Relaxed structures: Fr2ZnSe2

In Fr2ZnSe2, one Zn atom in 6 was replaced by Al, Ga or Hg. All runs used one cell of 30 atoms, in which the atoms and the lattice relaxed.

Fr2ZnSe2 (Ibam), relaxed in r2SCAN:
{"group": "Ibam", "cell": {"a": 7.605, "b": 14.741, "c": 6.732}, "sites": [["Fr", "8j", 0.1718, 0.3522, 0.5], ["Se", "8j", 0.1696, 0.0921, 0.5], ["Zn", "4a", 0, 0, 0.25]]}

Fr2ZnSe2 (Ibam), relaxed in PBEsol:
{"group": "Ibam", "cell": {"a": 7.471, "b": 14.483, "c": 6.649}, "sites": [["Fr", "8j", 0.1731, 0.3533, 0.5], ["Se", "8j", 0.1719, 0.0935, 0.5], ["Zn", "4a", 0, 0, 0.25]]}

Al substituting for Zn in Fr2ZnSe2 (Ibam), 1 in 6, relaxed in r2SCAN:
{"group": "C2", "cell": {"a": 10.307, "b": 14.842, "c": 15.55, "beta": 100.85}, "sites": [["Al", "2a", 0, 0.75, 0], ["Fr", "4c", 0.0308, 0.6048, 0.6405], ["Fr", "4c", 0.0353, 0.3965, 0.1424], ["Fr", "4c", 0.1298, 0.1036, 0.6894], ["Fr", "4c", 0.142, 0.8995, 0.2024], ["Fr", "4c", 0.1902, 0.0979, 0.9725], ["Fr", "4c", 0.2019, 0.8978, 0.479], ["Se", "4c", 0.027, 0.3424, 0.6396], ["Se", "4c", 0.03, 0.6604, 0.133], ["Se", "4c", 0.139, 0.8419, 0.6979], ["Se", "4c", 0.1405, 0.1583, 0.1919], ["Se", "4c", 0.1888, 0.838, 0.9777], ["Se", "4c", 0.1946, 0.159, 0.4712], ["Zn", "2b", 0, 0.2511, 0.5], ["Zn", "4c", 0.1669, 0.2499, 0.3324], ["Zn", "4c", 0.1671, 0.7496, 0.834]]}

Al substituting for Zn in Fr2ZnSe2 (Ibam), 1 in 6, relaxed in PBEsol:
{"group": "C2", "cell": {"a": 10.133, "b": 14.603, "c": 15.345, "beta": 101.49}, "sites": [["Al", "2a", 0, 0.7499, 0], ["Fr", "4c", 0.032, 0.6048, 0.6403], ["Fr", "4c", 0.0357, 0.3956, 0.1436], ["Fr", "4c", 0.1292, 0.1044, 0.6889], ["Fr", "4c", 0.1398, 0.8995, 0.2011], ["Fr", "4c", 0.1912, 0.0991, 0.9735], ["Fr", "4c", 0.202, 0.8966, 0.4783], ["Se", "4c", 0.0289, 0.3435, 0.6405], ["Se", "4c", 0.0321, 0.6588, 0.1349], ["Se", "4c", 0.1366, 0.8429, 0.6962], ["Se", "4c", 0.1385, 0.1573, 0.1911], ["Se", "4c", 0.1917, 0.84, 0.9777], ["Se", "4c", 0.1965, 0.1576, 0.4724], ["Zn", "2b", 0, 0.2509, 0.5], ["Zn", "4c", 0.1664, 0.7496, 0.8337], ["Zn", "4c", 0.1673, 0.2499, 0.3326]]}

Ga substituting for Zn in Fr2ZnSe2 (Ibam), 1 in 6, spin-polarized, relaxed in r2SCAN:
{"group": "C2", "cell": {"a": 10.194, "b": 14.757, "c": 15.564, "beta": 102.33}, "sites": [["Fr", "4c", 0.0263, 0.3987, 0.143], ["Fr", "4c", 0.033, 0.6008, 0.6373], ["Fr", "4c", 0.1341, 0.8984, 0.1938], ["Fr", "4c", 0.1363, 0.1006, 0.6916], ["Fr", "4c", 0.1985, 0.8961, 0.4743], ["Fr", "4c", 0.1989, 0.1053, 0.9737], ["Ga", "2a", 0, 0.7518, 0], ["Se", "4c", 0.0276, 0.6562, 0.147], ["Se", "4c", 0.031, 0.3403, 0.6393], ["Se", "4c", 0.135, 0.1582, 0.1934], ["Se", "4c", 0.138, 0.841, 0.6916], ["Se", "4c", 0.195, 0.1566, 0.4726], ["Se", "4c", 0.2026, 0.8479, 0.9681], ["Zn", "2b", 0, 0.2485, 0.5], ["Zn", "4c", 0.1649, 0.249, 0.3336], ["Zn", "4c", 0.1689, 0.7506, 0.8307]]}

Ga substituting for Zn in Fr2ZnSe2 (Ibam), 1 in 6, spin-polarized, relaxed in PBEsol:
{"group": "C2", "cell": {"a": 10.041, "b": 14.515, "c": 15.348, "beta": 102.62}, "sites": [["Fr", "4c", 0.0289, 0.3975, 0.143], ["Fr", "4c", 0.0334, 0.6021, 0.6382], ["Fr", "4c", 0.1342, 0.8973, 0.1933], ["Fr", "4c", 0.1346, 0.1024, 0.6911], ["Fr", "4c", 0.1991, 0.1048, 0.9742], ["Fr", "4c", 0.1996, 0.8957, 0.4749], ["Ga", "2a", 0, 0.7511, 0], ["Se", "4c", 0.0294, 0.6549, 0.1465], ["Se", "4c", 0.032, 0.3421, 0.6404], ["Se", "4c", 0.1343, 0.1566, 0.1927], ["Se", "4c", 0.1361, 0.8427, 0.6917], ["Se", "4c", 0.197, 0.156, 0.4735], ["Se", "4c", 0.2037, 0.8478, 0.9701], ["Zn", "2b", 0, 0.2492, 0.5], ["Zn", "4c", 0.1657, 0.2493, 0.3335], ["Zn", "4c", 0.1685, 0.7504, 0.8313]]}

Hg substituting for Zn in Fr2ZnSe2 (Ibam), 1 in 6, relaxed in r2SCAN:
{"group": "C2", "cell": {"a": 10.221, "b": 14.755, "c": 15.638, "beta": 102.71}, "sites": [["Fr", "4c", 0.0252, 0.3984, 0.1443], ["Fr", "4c", 0.0343, 0.6011, 0.6368], ["Fr", "4c", 0.1314, 0.8978, 0.1945], ["Fr", "4c", 0.1372, 0.1005, 0.6912], ["Fr", "4c", 0.1982, 0.8962, 0.4737], ["Fr", "4c", 0.1984, 0.1059, 0.9749], ["Hg", "2a", 0, 0.7526, 0], ["Se", "4c", 0.0247, 0.656, 0.1504], ["Se", "4c", 0.0318, 0.3406, 0.6388], ["Se", "4c", 0.1326, 0.1576, 0.1953], ["Se", "4c", 0.1399, 0.8411, 0.6897], ["Se", "4c", 0.1947, 0.1567, 0.4733], ["Se", "4c", 0.2085, 0.8481, 0.9653], ["Zn", "2b", 0, 0.2488, 0.5], ["Zn", "4c", 0.1636, 0.2489, 0.3348], ["Zn", "4c", 0.1722, 0.7505, 0.8282]]}

Hg substituting for Zn in Fr2ZnSe2 (Ibam), 1 in 6, relaxed in PBEsol:
{"group": "C2", "cell": {"a": 10.067, "b": 14.508, "c": 15.422, "beta": 103.04}, "sites": [["Fr", "4c", 0.0275, 0.3973, 0.1446], ["Fr", "4c", 0.035, 0.6023, 0.6373], ["Fr", "4c", 0.1315, 0.8968, 0.1936], ["Fr", "4c", 0.1355, 0.102, 0.6906], ["Fr", "4c", 0.199, 0.1057, 0.9752], ["Fr", "4c", 0.1992, 0.8958, 0.4742], ["Hg", "2a", 0, 0.7515, 0], ["Se", "4c", 0.0268, 0.6545, 0.1511], ["Se", "4c", 0.0328, 0.3424, 0.6396], ["Se", "4c", 0.1316, 0.1562, 0.1947], ["Se", "4c", 0.1382, 0.8427, 0.6894], ["Se", "4c", 0.1963, 0.156, 0.4742], ["Se", "4c", 0.2099, 0.8482, 0.9669], ["Zn", "2b", 0, 0.2494, 0.5], ["Zn", "4c", 0.1641, 0.2493, 0.3347], ["Zn", "4c", 0.1719, 0.7503, 0.8286]]}
